Relaxed crystal structures

Cs3SbO3 (P213), relaxed in HSEsol:
{"group": "P2_13", "cell": {"a": 9.086}, "sites": [["Cs", "4a", 0.0149, 0.0149, 0.0149], ["Cs", "4a", 0.2725, 0.2725, 0.2725], ["Cs", "4a", 0.7772, 0.7772, 0.7772], ["Sb", "4a", 0.5018, 0.5018, 0.5018], ["O", "12b", 0.0049, 0.207, 0.463]]}

Cs3BiO3 (P213), relaxed in HSEsol:
{"group": "P2_13", "cell": {"a": 9.142}, "sites": [["Cs", "4a", 0.0161, 0.0161, 0.0161], ["Cs", "4a", 0.2774, 0.2774, 0.2774], ["Cs", "4a", 0.7811, 0.7811, 0.7811], ["Bi", "4a", 0.507, 0.507, 0.507], ["O", "12b", 0.0035, 0.2124, 0.4566]]}

Li3BiO3 (R-3), relaxed in HSEsol:
{"group": "R-3", "cell": {"a": 5.572, "c": 20.375}, "sites": [["Li", "18f", 0.3361, 0.0317, 0.2052], ["Bi", "6c", 0, 0, 0.3799], ["O", "18f", 0.3357, -0.0275, 0.1045]]}

Li3LaO3 (R-3), relaxed in HSEsol:
{"group": "R-3", "cell": {"a": 5.974, "c": 16.484}, "sites": [["Li", "18f", 0.3937, 0.0309, 0.2051], ["La", "6c", 0, 0, 0.3291], ["O", "18f", 0.37, 0.0018, 0.0904]]}

Li3AuO3 (P42/mnm), relaxed in HSEsol:
{"group": "P4_2/mnm", "cell": {"a": 9.04, "c": 3.524}, "sites": [["Li", "4f", 0.3316, 0.3316, 0], ["Li", "8i", 0.3593, 0.9079, 0], ["Au", "4f", 0.1174, 0.1174, 0], ["O", "4g", 0.1058, 0.8942, 0], ["O", "8i", 0.334, 0.1184, 0]]}

Li3LuO3 (R-3), relaxed in HSEsol:
{"group": "R-3", "cell": {"a": 5.659, "c": 15.527}, "sites": [["Li", "18f", 0.3912, 0.0361, 0.2097], ["Lu", "6c", 0, 0, 0.3312], ["O", "18f", 0.3758, 0.004, 0.0853]]}

Li3LuO3 (P21/c), relaxed in HSEsol:
{"group": "P2_1/c", "cell": {"a": 7.978, "b": 6.25, "c": 5.638, "beta": 101.04}, "sites": [["Li", "4e", 0.1608, 0.359, 0.6387], ["Li", "4e", 0.4164, 0.9044, 0.3623], ["Li", "4e", 0.4141, 0.3567, 0.4154], ["Lu", "4e", 0.167, 0.8831, 0.6512], ["O", "4e", 0.01, 0.8693, 0.2797], ["O", "4e", 0.3267, 0.8689, 0.0197], ["O", "4e", 0.3398, 0.3781, 0.0625]]}

LiLuO2 (I41/amd), relaxed in HSEsol:
{"group": "I4_1/amd", "origin": 2, "cell": {"a": 4.326, "c": 9.976}, "sites": [["Lu", "4a", 0, 0.75, 0.125], ["Li", "4b", 0, 0.25, 0.375], ["O", "8e", 0, 0.25, 0.0991]]}

Li3LuO3 (P21/m), relaxed in HSEsol:
{"group": "P2_1/m", "cell": {"a": 8.038, "b": 3.23, "c": 5.42, "beta": 102.42}, "sites": [["Li", "2e", 0.1496, 0.75, 0.1249], ["Li", "2e", 0.4124, 0.25, 0.3664], ["Li", "2e", 0.4175, 0.75, 0.9217], ["Lu", "2e", 0.1705, 0.25, 0.6494], ["O", "2e", -0.0057, 0.25, 0.2615], ["O", "2e", 0.333, 0.25, 0.0195], ["O", "2e", 0.332, 0.75, 0.5403]]}

Li3TlO3 (P21/c), relaxed in HSEsol:
{"group": "P2_1/c", "cell": {"a": 8.034, "b": 6.31, "c": 5.626, "beta": 101.78}, "sites": [["Li", "4e", 0.1481, 0.3619, 0.6224], ["Li", "4e", 0.4143, 0.8993, 0.364], ["Li", "4e", 0.4074, 0.3583, 0.4078], ["Tl", "4e", 0.1694, 0.8827, 0.6407], ["O", "4e", 0.0057, 0.8663, 0.2534], ["O", "4e", 0.3372, 0.8696, 0.0208], ["O", "4e", 0.3385, 0.3773, 0.0539]]}

Tl3BO3 (P63/m), relaxed in HSEsol:
{"group": "P6_3/m", "cell": {"a": 9.199, "c": 3.696}, "sites": [["Tl", "6h", 0.3542, 0.2979, 0.25], ["B", "2c", "1/3", "2/3", 0.25], ["O", "6h", 0.4306, 0.5914, 0.25]]}

Li3LuO3 (P21/c), relaxed in HSEsol:
{"group": "P2_1/c", "cell": {"a": 15.914, "b": 6.229, "c": 5.663, "beta": 100.06}, "sites": [["Li", "4e", 0.0841, 0.3747, 0.6548], ["Li", "4e", 0.2527, 0.8621, 0.4582], ["Li", "4e", 0.376, 0.3941, 0.1702], ["Li", "4e", 0.3722, 0.8624, 0.1956], ["Li", "4e", 0.4578, 0.3731, 0.8836], ["Li", "4e", 0.4582, 0.8743, 0.9075], ["Lu", "4e", 0.083, 0.8771, 0.6494], ["Lu", "4e", 0.2484, 0.3816, 0.4489], ["O", "4e", 0.008, 0.8766, 0.2822], ["O", "4e", 0.1597, 0.8722, 0.0164], ["O", "4e", 0.172, 0.3689, 0.0851], ["O", "4e", 0.3303, 0.3695, 0.8172], ["O", "4e", 0.3345, 0.8762, 0.8472], ["O", "4e", 0.5007, 0.8758, 0.2567]]}

Li3LuO3 (C2/c), relaxed in HSEsol:
{"group": "C2/c", "cell": {"a": 16.004, "b": 6.246, "c": 5.599, "beta": 100.7}, "sites": [["Li", "8f", 0.3399, 0.6156, 0.6714], ["Li", "8f", 0.4602, 0.137, 0.3913], ["Li", "8f", 0.4562, 0.6122, 0.3936], ["Lu", "8f", 0.3315, 0.1337, 0.6565], ["O", "8f", 0.2562, 0.1176, 0.2869], ["O", "8f", 0.4146, 0.1205, 0.0296], ["O", "8f", 0.4175, 0.6273, 0.0458]]}
